Relaxed structures from a DFT study of these cases:
- S in place of one Ni atom 0.3 Å below the Ni/Si-terminated NiSi(111) surface; axes b < a < c
- S in place of one Ni atom 0.5 Å below the Ni/Si-terminated NiSi(111) surface; axes b < a < c
- S in place of one Ni atom 1.7 Å below the Ni/Si-terminated NiSi(111) surface; axes b < a < c
- S in place of one Ni atom 4.0 Å below the Ni/Si-terminated NiSi(111) surface; axes b < a < c

They can include metastable forms, forms that only their symmetry keeps from distorting, and reference structures, such as a clean host or a free molecule. Many lattices were held, and may come from another functional. Learned potentials proposed many of the starting structures, and made any amorphous part.

A slab (35 Ni, 1 S and 40 Si atoms), relaxed in rev-vdW-DF2 with the first 26 atoms held:
76
Lattice="10.154 0 0 -0.47 7.5943 0 0 0 24.3" pbc="T T F"
Si 8.977 0.833 5.5
Si 3.665 4.63 5.5
Ni 1.128 0.699 5.714
Ni 5.97 4.496 5.714
Si 5.958 2.223 5.849
Si 0.646 6.02 5.849
Si 3.379 1.497 5.925
Si 8.221 5.294 5.925
Ni 8.209 3.022 6.06
Ni 2.897 6.819 6.06
Si 0.36 2.887 6.274
Si 5.202 6.684 6.274
Ni 7.278 0.711 7.01
Ni 1.966 4.508 7.01
Ni 4.285 3.147 7.279
Ni 9.127 6.944 7.279
Si 1.049 0.97 8.015
Si 5.891 4.768 8.015
Ni 3.354 0.836 8.229
Ni 8.196 4.633 8.229
Si 5.605 1.635 8.44
Si 8.184 2.361 8.365
Si 0.293 5.432 8.44
Si 2.872 6.158 8.365
Ni 0.281 3.159 8.575
Ni 5.123 6.956 8.575
Si 2.586 3.024 8.769
Si 7.43 6.823 8.782
Ni 9.495 0.853 9.558
Ni 4.194 4.656 9.556
Ni 6.503 3.288 9.801
Ni 1.191 7.091 9.803
Si 3.251 1.14 10.519
Si 8.105 4.93 10.51
Ni 5.566 1.01 10.744
Ni 0.263 4.803 10.768
Si 0.221 2.529 10.873
Si 5.072 6.344 10.864
Si 7.794 1.77 11.025
Si 2.509 5.586 10.971
Ni 2.472 3.307 11.086
Ni 7.339 7.103 11.122
Si 4.784 3.159 11.312
Si 9.647 6.963 11.305
Ni 1.545 1.021 12.021
Ni 6.372 4.808 11.98
Ni 8.689 3.468 12.273
Ni 3.397 7.278 12.306
Si 5.469 1.327 13.072
Si 0.093 5.076 13.114
Ni 2.415 4.938 13.257
Si 10.031 1.931 13.414
Si 2.388 2.678 13.421
Si 4.654 5.669 13.366
Si 7.205 6.453 13.417
Ni 7.776 1.184 13.501
Ni 4.678 3.437 13.625
Ni 9.461 7.244 13.569
Si 6.961 3.4 13.772
Si 1.65 7.137 13.78
Ni 3.722 1.22 14.609
Ni 8.489 4.997 14.687
Ni 5.382 7.355 14.673
Ni 0.631 3.587 14.869
Ni 9.815 1.26 15.643
Ni 4.462 5.145 15.609
Si 2.091 5.217 15.635
Si 8.462 3.04 15.765
Si 7.624 0.619 15.91
Si 4.609 2.939 15.927
Si 6.641 5.759 15.946
Si 9.541 6.575 15.904
Si 1.968 2.141 15.991
Ni 1.404 7.487 15.984
Si 3.63 7.151 16.232
S 6.597 2.351 17.041

A slab (35 Ni, 1 S and 40 Si atoms), relaxed in rev-vdW-DF2 with the first 26 atoms held:
76
Lattice="10.154 0 0 -0.47 7.5943 0 0 0 24.3" pbc="T T F"
Si 8.977 0.833 5.5
Si 3.665 4.63 5.5
Ni 1.128 0.699 5.714
Ni 5.97 4.496 5.714
Si 5.958 2.223 5.849
Si 0.646 6.02 5.849
Si 3.379 1.497 5.925
Si 8.221 5.294 5.925
Ni 8.209 3.022 6.06
Ni 2.897 6.819 6.06
Si 0.36 2.887 6.274
Si 5.202 6.684 6.274
Ni 7.278 0.711 7.01
Ni 1.966 4.508 7.01
Ni 4.285 3.147 7.279
Ni 9.127 6.944 7.279
Si 1.049 0.97 8.015
Si 5.891 4.768 8.015
Ni 3.354 0.836 8.229
Ni 8.196 4.633 8.229
Si 5.605 1.635 8.44
Si 8.184 2.361 8.365
Si 0.293 5.432 8.44
Si 2.872 6.158 8.365
Ni 0.281 3.159 8.575
Ni 5.123 6.956 8.575
Si 2.586 3.025 8.774
Si 7.429 6.822 8.778
Ni 9.504 0.857 9.556
Ni 4.197 4.652 9.557
Ni 6.506 3.292 9.797
Ni 1.184 7.093 9.803
Si 3.235 1.14 10.525
Si 8.101 4.929 10.517
Ni 5.561 1.008 10.725
Ni 0.263 4.8 10.764
Si 0.217 2.52 10.92
Si 2.507 5.579 10.945
Si 5.059 6.342 10.875
Si 7.812 1.776 10.992
Ni 2.471 3.301 11.091
Ni 7.321 7.104 11.1
Si 4.791 3.169 11.304
Si 9.639 6.973 11.317
Ni 6.367 4.824 11.992
Ni 1.542 1.024 12.058
Ni 8.707 3.468 12.28
Ni 3.383 7.263 12.275
Si 5.474 1.296 13.032
Si 0.127 5.091 13.096
Ni 2.424 4.935 13.22
Ni 7.77 1.179 13.346
Si 2.413 2.667 13.432
Si 4.67 5.731 13.45
Si 7.282 6.471 13.395
Si 9.996 1.957 13.585
Ni 4.692 3.466 13.592
Ni 9.507 7.287 13.605
Si 7.011 3.403 13.756
Si 1.687 7.131 13.81
Ni 3.785 1.174 14.538
Ni 8.62 5.039 14.65
Ni 5.555 7.392 14.785
Ni 0.794 3.598 14.917
Si 2.325 5.213 15.605
Si 7.046 1.488 15.75
Ni 4.688 5.174 15.7
Si 6.928 5.964 15.947
Si 9.492 7.052 15.909
Si 2.174 2.115 16.046
Si 4.562 2.959 15.969
Ni 6.782 3.698 15.961
Ni 1.569 7.438 16.022
Si 9.098 3.231 16.111
Si 3.789 7.183 16.304
S 8.84 1.166 17.075

A slab (35 Ni, 1 S and 40 Si atoms), relaxed in rev-vdW-DF2 with the first 26 atoms held:
76
Lattice="10.154 0 0 -0.47 7.5943 0 0 0 24.3" pbc="T T F"
Si 8.977 0.833 5.5
Si 3.665 4.63 5.5
Ni 1.128 0.699 5.714
Ni 5.97 4.496 5.714
Si 5.958 2.223 5.849
Si 0.646 6.02 5.849
Si 3.379 1.497 5.925
Si 8.221 5.294 5.925
Ni 8.209 3.022 6.06
Ni 2.897 6.819 6.06
Si 0.36 2.887 6.274
Si 5.202 6.684 6.274
Ni 7.278 0.711 7.01
Ni 1.966 4.508 7.01
Ni 4.285 3.147 7.279
Ni 9.127 6.944 7.279
Si 1.049 0.97 8.015
Si 5.891 4.768 8.015
Ni 3.354 0.836 8.229
Ni 8.196 4.633 8.229
Si 5.605 1.635 8.44
Si 8.184 2.361 8.365
Si 0.293 5.432 8.44
Si 2.872 6.158 8.365
Ni 0.281 3.159 8.575
Ni 5.123 6.956 8.575
Si 2.584 3.018 8.772
Si 7.427 6.819 8.77
Ni 4.189 4.65 9.541
Ni 9.505 0.852 9.555
Ni 6.497 3.297 9.803
Ni 1.173 7.091 9.807
Si 3.233 1.136 10.521
Si 8.091 4.935 10.524
Ni 5.556 1.007 10.741
Ni 0.251 4.802 10.767
Si 0.223 2.521 10.896
Si 2.505 5.574 10.932
Si 5.059 6.325 10.881
Si 7.811 1.778 10.95
Ni 2.471 3.299 11.084
Ni 7.308 7.104 11.08
Si 4.788 3.184 11.311
Si 9.624 6.986 11.342
Ni 6.379 4.816 12.035
Ni 1.538 1.018 12.05
Ni 8.707 3.448 12.264
Ni 3.375 7.259 12.27
Si 5.449 1.297 13.06
Si 0.136 5.12 13.084
Ni 7.76 1.165 13.243
Ni 2.437 4.926 13.202
Si 2.412 2.664 13.41
Si 7.276 6.481 13.389
Si 10.009 1.95 13.534
Si 4.672 5.746 13.465
Ni 4.673 3.476 13.607
Ni 9.527 7.291 13.676
Si 7.005 3.358 13.783
Si 1.692 7.121 13.797
Ni 8.577 4.953 14.527
Ni 3.773 1.229 14.595
Ni 0.752 3.62 14.847
Ni 5.572 7.418 14.792
Si 7.339 1.499 15.649
Si 2.344 5.181 15.582
Ni 4.716 5.188 15.724
Si 9.394 0.162 15.88
Si 7.021 5.983 15.938
Si 2.106 2.198 16.039
Si 4.595 2.959 15.984
Ni 6.813 3.691 16.008
Ni 1.589 7.389 15.993
Si 9.088 3.37 16.173
Si 3.791 7.19 16.249
S 0.723 0.824 17.434

A slab (35 Ni, 1 S and 40 Si atoms), relaxed in rev-vdW-DF2 with the first 26 atoms held:
76
Lattice="10.154 0 0 -0.47 7.5943 0 0 0 24.3" pbc="T T F"
Si 8.977 0.833 5.5
Si 3.665 4.63 5.5
Ni 1.128 0.699 5.714
Ni 5.97 4.496 5.714
Si 5.958 2.223 5.849
Si 0.646 6.02 5.849
Si 3.379 1.497 5.925
Si 8.221 5.294 5.925
Ni 8.209 3.022 6.06
Ni 2.897 6.819 6.06
Si 0.36 2.887 6.274
Si 5.202 6.684 6.274
Ni 7.278 0.711 7.01
Ni 1.966 4.508 7.01
Ni 4.285 3.147 7.279
Ni 9.127 6.944 7.279
Si 1.049 0.97 8.015
Si 5.891 4.768 8.015
Ni 3.354 0.836 8.229
Ni 8.196 4.633 8.229
Si 5.605 1.635 8.44
Si 8.184 2.361 8.365
Si 0.293 5.432 8.44
Si 2.872 6.158 8.365
Ni 0.281 3.159 8.575
Ni 5.123 6.956 8.575
Si 2.582 3.019 8.773
Si 7.43 6.822 8.773
Ni 4.194 4.646 9.538
Ni 9.502 0.859 9.557
Ni 6.511 3.295 9.812
Ni 1.171 7.094 9.806
Si 3.22 1.135 10.527
Si 8.099 4.934 10.524
Ni 5.546 1.003 10.709
Ni 0.259 4.794 10.753
Si 0.203 2.517 10.932
Si 2.511 5.573 10.92
Si 5.076 6.319 10.866
Si 7.805 1.772 10.993
Ni 2.458 3.29 11.093
Ni 7.308 7.109 11.088
Si 4.786 3.18 11.298
Si 9.626 6.986 11.342
Ni 6.394 4.82 12.046
Ni 1.526 1.016 12.07
Ni 8.684 3.453 12.297
Ni 3.395 7.252 12.26
Si 5.468 1.312 13.011
Si 0.135 5.071 13.061
Ni 2.42 4.93 13.184
Ni 7.785 1.176 13.369
Si 2.365 2.677 13.447
Si 4.649 5.695 13.414
Si 7.271 6.524 13.388
Si 9.974 1.942 13.646
Ni 4.665 3.451 13.585
Ni 9.555 7.256 13.654
Si 6.989 3.351 13.819
Si 1.705 7.115 13.78
Ni 3.755 1.189 14.518
Ni 8.549 5.003 14.471
Ni 5.478 7.39 14.7
Ni 0.735 3.63 14.918
Si 2.327 5.182 15.571
Si 7.207 1.409 15.697
Ni 4.667 5.153 15.693
Si 6.833 5.9 15.907
Si 2.106 2.117 16.029
Si 4.551 2.93 15.961
Si 9.691 6.439 16.049
Ni 1.561 7.433 15.964
Ni 6.823 3.617 16.053
Si 3.778 7.188 16.247
Si 9.157 4.057 16.496
S 7.871 7.531 17.085

A slab (35 Ni, 1 S and 40 Si atoms), relaxed in rev-vdW-DF2 with the first 26 atoms held:
76
Lattice="10.154 0 0 -0.47 7.5943 0 0 0 24.3" pbc="T T F"
Si 8.977 0.833 5.5
Si 3.665 4.63 5.5
Ni 1.128 0.699 5.714
Ni 5.97 4.496 5.714
Si 5.958 2.223 5.849
Si 0.646 6.02 5.849
Si 3.379 1.497 5.925
Si 8.221 5.294 5.925
Ni 8.209 3.022 6.06
Ni 2.897 6.819 6.06
Si 0.36 2.887 6.274
Si 5.202 6.684 6.274
Ni 7.278 0.711 7.01
Ni 1.966 4.508 7.01
Ni 4.285 3.147 7.279
Ni 9.127 6.944 7.279
Si 1.049 0.97 8.015
Si 5.891 4.768 8.015
Ni 3.354 0.836 8.229
Ni 8.196 4.633 8.229
Si 5.605 1.635 8.44
Si 8.184 2.361 8.365
Si 0.293 5.432 8.44
Si 2.872 6.158 8.365
Ni 0.281 3.159 8.575
Ni 5.123 6.956 8.575
Si 2.585 3.022 8.783
Si 7.426 6.817 8.774
Ni 9.502 0.859 9.542
Ni 4.192 4.644 9.552
Ni 6.483 3.294 9.801
Ni 1.193 7.1 9.796
Si 3.251 1.137 10.535
Si 8.07 4.93 10.521
Ni 0.243 4.797 10.731
Ni 5.569 1.006 10.775
Si 7.815 1.784 10.93
Si 0.23 2.523 10.893
Si 5.047 6.326 10.891
Si 2.492 5.563 10.953
Ni 2.466 3.299 11.108
Ni 7.316 7.094 11.091
Si 4.782 3.173 11.335
Si 9.642 6.976 11.276
Ni 6.352 4.811 12.03
Ni 1.559 1.042 12.077
Ni 8.692 3.474 12.271
Ni 3.365 7.238 12.28
Si 5.3 1.26 13.137
Si 0.136 5.093 13.058
Ni 7.676 1.132 13.171
Ni 2.454 4.937 13.262
Si 7.244 6.455 13.408
Si 9.946 1.949 13.469
Si 2.518 2.631 13.489
Si 4.678 5.75 13.508
Ni 9.457 7.275 13.521
Ni 4.698 3.455 13.639
Si 7.002 3.302 13.76
Si 1.643 7.159 13.797
Ni 8.593 5.001 14.627
Ni 0.651 3.649 14.833
Ni 5.596 7.389 14.843
Si 7.654 1.329 15.558
Si 2.16 5.245 15.579
Ni 10.018 1.337 15.704
Ni 4.584 5.129 15.79
Si 2.051 2.213 15.923
Si 4.379 2.91 15.945
Ni 6.69 3.526 15.934
Si 6.833 5.818 15.93
Si 9.629 6.686 15.856
Ni 1.654 7.494 16.037
S 4.416 0.535 16.159
Si 8.984 3.336 16.295
Si 3.393 6.314 17.437

A slab (35 Ni, 1 S and 40 Si atoms), relaxed in rev-vdW-DF2 with the first 26 atoms held:
76
Lattice="10.154 0 0 -0.47 7.5943 0 0 0 24.3" pbc="T T F"
Si 8.977 0.833 5.5
Si 3.665 4.63 5.5
Ni 1.128 0.699 5.714
Ni 5.97 4.496 5.714
Si 5.958 2.223 5.849
Si 0.646 6.02 5.849
Si 3.379 1.497 5.925
Si 8.221 5.294 5.925
Ni 8.209 3.022 6.06
Ni 2.897 6.819 6.06
Si 0.36 2.887 6.274
Si 5.202 6.684 6.274
Ni 7.278 0.711 7.01
Ni 1.966 4.508 7.01
Ni 4.285 3.147 7.279
Ni 9.127 6.944 7.279
Si 1.049 0.97 8.015
Si 5.891 4.768 8.015
Ni 3.354 0.836 8.229
Ni 8.196 4.633 8.229
Si 5.605 1.635 8.44
Si 8.184 2.361 8.365
Si 0.293 5.432 8.44
Si 2.872 6.158 8.365
Ni 0.281 3.159 8.575
Ni 5.123 6.956 8.575
Si 2.582 3.022 8.767
Si 7.427 6.818 8.776
Ni 4.191 4.641 9.547
Ni 9.505 0.852 9.552
Ni 6.48 3.296 9.799
Ni 1.19 7.095 9.815
Si 3.254 1.145 10.518
Si 8.064 4.942 10.524
Ni 0.236 4.796 10.738
Ni 5.573 1.014 10.8
Si 7.816 1.787 10.913
Si 0.223 2.518 10.895
Si 2.49 5.547 10.938
Si 5.049 6.327 10.88
Ni 2.453 3.294 11.082
Ni 7.306 7.097 11.099
Si 4.781 3.184 11.331
Si 9.636 6.971 11.322
Ni 1.558 1.023 12.062
Ni 6.353 4.842 12.059
Ni 3.348 7.238 12.241
Ni 8.693 3.467 12.253
Ni 7.646 1.129 13.143
Si 0.166 5.059 13.071
Si 5.257 1.253 13.171
Ni 2.467 4.928 13.256
Si 2.539 2.629 13.414
Si 7.26 6.475 13.442
Si 9.948 1.935 13.468
Si 4.67 5.815 13.506
Ni 4.713 3.494 13.616
Ni 9.515 7.256 13.604
Si 7.009 3.315 13.759
Si 1.693 7.147 13.796
Ni 8.595 4.95 14.531
Ni 0.729 3.575 14.843
Ni 5.555 7.449 14.942
Si 7.77 1.376 15.426
Si 2.157 5.169 15.648
Ni 4.611 5.203 15.744
Ni 9.988 1.366 15.755
Si 2.142 1.962 15.771
Si 4.305 3.005 15.842
Ni 6.738 3.591 15.956
Si 6.943 5.848 16.04
Si 9.284 6.699 16.01
Ni 1.354 7.35 15.989
Si 9.053 3.434 16.306
Si 3.544 7.079 16.375
S 5.779 1.485 16.713

A slab (35 Ni, 1 S and 40 Si atoms), relaxed in rev-vdW-DF2 with the first 26 atoms held:
76
Lattice="10.154 0 0 -0.47 7.5943 0 0 0 24.3" pbc="T T F"
Si 8.977 0.833 5.5
Si 3.665 4.63 5.5
Ni 1.128 0.699 5.714
Ni 5.97 4.496 5.714
Si 5.958 2.223 5.849
Si 0.646 6.02 5.849
Si 3.379 1.497 5.925
Si 8.221 5.294 5.925
Ni 8.209 3.022 6.06
Ni 2.897 6.819 6.06
Si 0.36 2.887 6.274
Si 5.202 6.684 6.274
Ni 7.278 0.711 7.01
Ni 1.966 4.508 7.01
Ni 4.285 3.147 7.279
Ni 9.127 6.944 7.279
Si 1.049 0.97 8.015
Si 5.891 4.768 8.015
Ni 3.354 0.836 8.229
Ni 8.196 4.633 8.229
Si 5.605 1.635 8.44
Si 8.184 2.361 8.365
Si 0.293 5.432 8.44
Si 2.872 6.158 8.365
Ni 0.281 3.159 8.575
Ni 5.123 6.956 8.575
Si 2.596 3.033 8.794
Si 7.426 6.79 8.779
Ni 9.501 0.835 9.581
Ni 4.199 4.656 9.567
Ni 6.523 3.289 9.822
Ni 1.163 7.088 9.833
Si 3.23 1.138 10.531
Si 8.092 4.918 10.521
Ni 5.546 1.008 10.756
Si 7.754 1.655 10.845
Si 0.427 2.467 10.759
Ni 0.265 4.778 10.808
Si 5.013 6.357 10.886
Si 2.506 5.591 10.978
Ni 2.519 3.32 11.147
Ni 7.312 7.038 11.116
Si 4.816 3.163 11.329
Si 9.627 6.908 11.38
Ni 6.289 4.854 11.986
Ni 1.553 0.994 12.104
Ni 3.377 7.291 12.3
S 8.664 2.822 12.544
Si 5.514 1.269 13.098
Si 0.221 5.06 13.206
Ni 7.775 0.958 13.35
Ni 2.523 4.917 13.29
Si 2.498 2.652 13.459
Si 4.696 5.787 13.489
Si 7.353 6.309 13.45
Ni 4.75 3.454 13.612
Si 0.078 1.786 13.747
Ni 9.569 7.168 13.681
Si 7.031 3.702 13.88
Si 1.755 7.084 13.875
Ni 3.836 1.157 14.594
Ni 8.717 5.05 14.899
Ni 5.674 7.39 14.88
Ni 0.839 3.595 14.957
Si 7.689 1.368 15.694
Ni 4.737 5.138 15.701
Si 2.365 5.185 15.694
Ni -0.072 1.371 15.943
Si 4.623 2.905 15.99
Si 2.233 2.126 16.101
Ni 6.827 3.579 16.072
Si 6.927 5.931 16.096
Si 9.595 6.752 16.102
Ni 1.595 7.441 16.083
Si 3.835 7.155 16.328
Si 9.102 3.341 16.426
